Relaxed structures: P63/mmc Zr(0001) on Pa-3 PdSb2(100)

14 cells of Zr(0001) on 3 of PdSb2(100), with [11-20] along [010]; the film is strained by +4.1% and −4.3% in the plane and −0.5% along its normal. The learned potential PET-MAD placed the film on the substrate, for up to three pairs of terminations. DFT then relaxed up to 6 Å on each side of the interface, with the rest of the substrate held and the rest of the film rigid, and the same atoms of each slab alone.

The interface (Pd24Sb48Zr70), relaxed in r2SCAN+rVV10:
142
Lattice="6.4948 0 0 0 19.4844 0 0 0 38.4" pbc="T T F"
Sb 5.55 1.539 7.621
Sb 4.185 4.782 7.618
Sb 5.55 8.034 7.621
Sb 4.185 11.276 7.618
Sb 5.55 14.528 7.621
Sb 4.185 17.771 7.618
Pd 3.288 0.562 8.583
Pd 6.447 3.813 8.589
Pd 3.288 7.057 8.583
Pd 6.447 10.308 8.589
Pd 3.288 13.552 8.583
Pd 6.447 16.803 8.589
Sb 2.402 2.986 8.99
Sb 0.84 6.236 8.99
Sb 2.402 9.48 8.99
Sb 0.84 12.731 8.99
Sb 2.402 15.975 8.99
Sb 0.84 19.226 8.99
Sb 5.604 2.385 10.695
Sb 4.138 5.631 10.69
Sb 5.604 8.88 10.695
Sb 4.138 12.126 10.69
Sb 5.604 15.375 10.695
Sb 4.138 18.621 10.69
Pd 0.025 0.019 11.536
Pd 3.223 3.265 11.534
Pd 0.025 6.514 11.536
Pd 3.223 9.76 11.534
Pd 0.025 13.009 11.536
Pd 3.223 16.254 11.534
Sb 2.426 0.821 12.33
Sb 0.821 4.068 12.33
Sb 2.426 7.316 12.33
Sb 0.821 10.563 12.33
Sb 2.426 13.811 12.33
Sb 0.821 17.058 12.33
Sb 5.636 0.811 13.944
Sb 4.103 4.069 13.924
Sb 5.662 7.315 13.921
Sb 4.098 10.55 13.907
Sb 5.712 13.805 13.956
Sb 4.053 17.035 13.987
Pd 0.015 9.728 14.743
Pd 3.297 12.966 14.725
Pd 0.011 3.231 14.759
Pd 3.259 6.483 14.751
Pd 6.473 16.206 14.797
Pd 3.227 19.449 14.798
Sb 2.471 2.414 15.521
Sb 0.8 5.674 15.515
Sb 2.471 8.924 15.531
Sb 0.855 12.15 15.538
Sb 0.755 18.638 15.537
Sb 2.426 15.37 15.574
Sb 4.213 12.09 17.105
Sb 5.664 2.493 17.207
Sb 4.096 5.726 17.191
Sb 5.692 8.909 17.163
Sb 5.626 15.343 17.425
Sb 3.978 18.646 17.408
Pd 3.394 3.365 18.044
Pd 6.41 6.563 18.011
Pd 3.402 9.746 18.02
Pd 6.287 0.093 18.057
Pd 0.014 12.926 18.126
Pd 3.265 16.189 18.17
Sb 2.154 1.115 18.549
Sb 0.998 4.273 18.613
Sb 2.465 13.672 18.616
Sb 0.943 17.257 18.572
Sb 2.29 7.4 18.694
Sb 0.964 10.501 18.71
Zr 4.211 5.868 20.437
Zr 4.747 11.682 20.365
Zr 5.186 17.23 20.352
Zr 5.635 3.057 20.54
Zr 5.929 8.698 20.468
Zr 4.055 0.399 20.604
Zr 0.211 14.599 20.578
Zr 0.681 0.336 20.886
Zr 2.431 3.138 20.876
Zr 0.922 6.073 20.926
Zr 2.737 9.097 20.897
Zr 3.686 14.62 20.943
Zr 1.507 12.001 21.032
Zr 2.22 17.179 21.11
Zr 4.569 7.781 23.109
Zr 6.331 10.533 23.149
Zr 5.317 13.346 23.146
Zr 4.221 2.294 23.234
Zr 5.822 5.016 23.165
Zr 2.747 5.168 23.243
Zr 3.301 10.831 23.243
Zr 0.354 16.263 23.248
Zr 5.564 18.988 23.245
Zr 0.823 2.407 23.286
Zr 1.279 7.99 23.323
Zr 1.925 13.744 23.333
Zr 2.425 19.221 23.308
Zr 3.877 16.293 23.372
Zr 0.59 0.517 25.82
Zr 3.837 0.517 25.82
Zr 2.445 3.3 25.82
Zr 5.692 3.3 25.82
Zr 1.053 6.084 25.82
Zr 4.301 6.084 25.82
Zr 2.909 8.867 25.82
Zr 6.156 8.867 25.82
Zr 1.517 11.651 25.82
Zr 4.765 11.651 25.82
Zr 0.126 14.434 25.82
Zr 3.373 14.434 25.82
Zr 1.981 17.218 25.82
Zr 5.229 17.218 25.82
Zr 0.894 2.413 28.423
Zr 4.142 2.413 28.423
Zr 2.75 5.196 28.423
Zr 5.997 5.196 28.423
Zr 1.358 7.98 28.423
Zr 4.606 7.98 28.423
Zr 3.214 10.763 28.423
Zr 6.461 10.763 28.423
Zr 1.822 13.547 28.423
Zr 5.07 13.547 28.423
Zr 0.43 16.33 28.423
Zr 3.678 16.33 28.423
Zr 2.286 19.114 28.423
Zr 5.534 19.114 28.423
Zr 0.591 0.549 30.84
Zr 3.838 0.549 30.84
Zr 2.447 3.332 30.84
Zr 5.694 3.332 30.84
Zr 1.055 6.116 30.84
Zr 4.302 6.116 30.84
Zr 2.911 8.899 30.84
Zr 6.158 8.899 30.84
Zr 1.519 11.683 30.84
Zr 4.766 11.683 30.84
Zr 0.127 14.466 30.84
Zr 3.374 14.466 30.84
Zr 1.983 17.25 30.84
Zr 5.23 17.25 30.84

The strained slab of P63/mmc Zr(0001) alone (Zr70), relaxed in r2SCAN+rVV10:
70
Lattice="6.4948 0 0 0 19.4844 0 0 0 24" pbc="T T F"
Zr 0.663 0.514 6.991
Zr 3.909 0.518 6.989
Zr 2.52 3.3 6.991
Zr 5.766 3.297 6.986
Zr 1.128 6.086 6.987
Zr 4.37 6.083 6.99
Zr 2.979 8.866 6.99
Zr 6.228 8.864 6.992
Zr 1.591 11.65 6.991
Zr 4.842 11.653 6.989
Zr 0.201 14.434 6.989
Zr 3.454 14.43 6.988
Zr 2.054 17.214 6.99
Zr 5.303 17.214 6.989
Zr 0.967 2.376 9.387
Zr 4.216 2.377 9.388
Zr 2.82 5.16 9.39
Zr 6.069 5.16 9.385
Zr 1.431 7.943 9.389
Zr 4.676 7.942 9.389
Zr 0.041 10.726 9.389
Zr 3.29 10.729 9.386
Zr 1.901 13.513 9.387
Zr 5.149 13.512 9.389
Zr 0.504 16.296 9.39
Zr 3.751 16.293 9.388
Zr 2.359 19.078 9.388
Zr 5.604 19.076 9.388
Zr 0.62 0.497 12.009
Zr 3.867 0.497 12.009
Zr 2.476 3.28 12.009
Zr 5.723 3.28 12.009
Zr 1.084 6.064 12.009
Zr 4.331 6.064 12.009
Zr 2.939 8.847 12.009
Zr 6.187 8.847 12.009
Zr 1.548 11.631 12.009
Zr 4.795 11.631 12.009
Zr 0.156 14.414 12.009
Zr 3.403 14.414 12.009
Zr 2.012 17.198 12.009
Zr 5.259 17.198 12.009
Zr 0.925 2.393 14.613
Zr 4.172 2.393 14.613
Zr 2.78 5.176 14.613
Zr 6.028 5.176 14.613
Zr 1.389 7.96 14.613
Zr 4.636 7.96 14.613
Zr 3.244 10.743 14.613
Zr 6.492 10.743 14.613
Zr 1.853 13.527 14.613
Zr 5.1 13.527 14.613
Zr 0.461 16.31 14.613
Zr 3.708 16.31 14.613
Zr 2.317 19.094 14.613
Zr 5.564 19.094 14.613
Zr 0.622 0.529 17.029
Zr 3.869 0.529 17.029
Zr 2.477 3.312 17.029
Zr 5.725 3.312 17.029
Zr 1.085 6.096 17.029
Zr 4.333 6.096 17.029
Zr 2.941 8.879 17.029
Zr 6.189 8.879 17.029
Zr 1.549 11.662 17.029
Zr 4.797 11.662 17.029
Zr 0.158 14.446 17.029
Zr 3.405 14.446 17.029
Zr 2.013 17.23 17.029
Zr 5.261 17.23 17.029
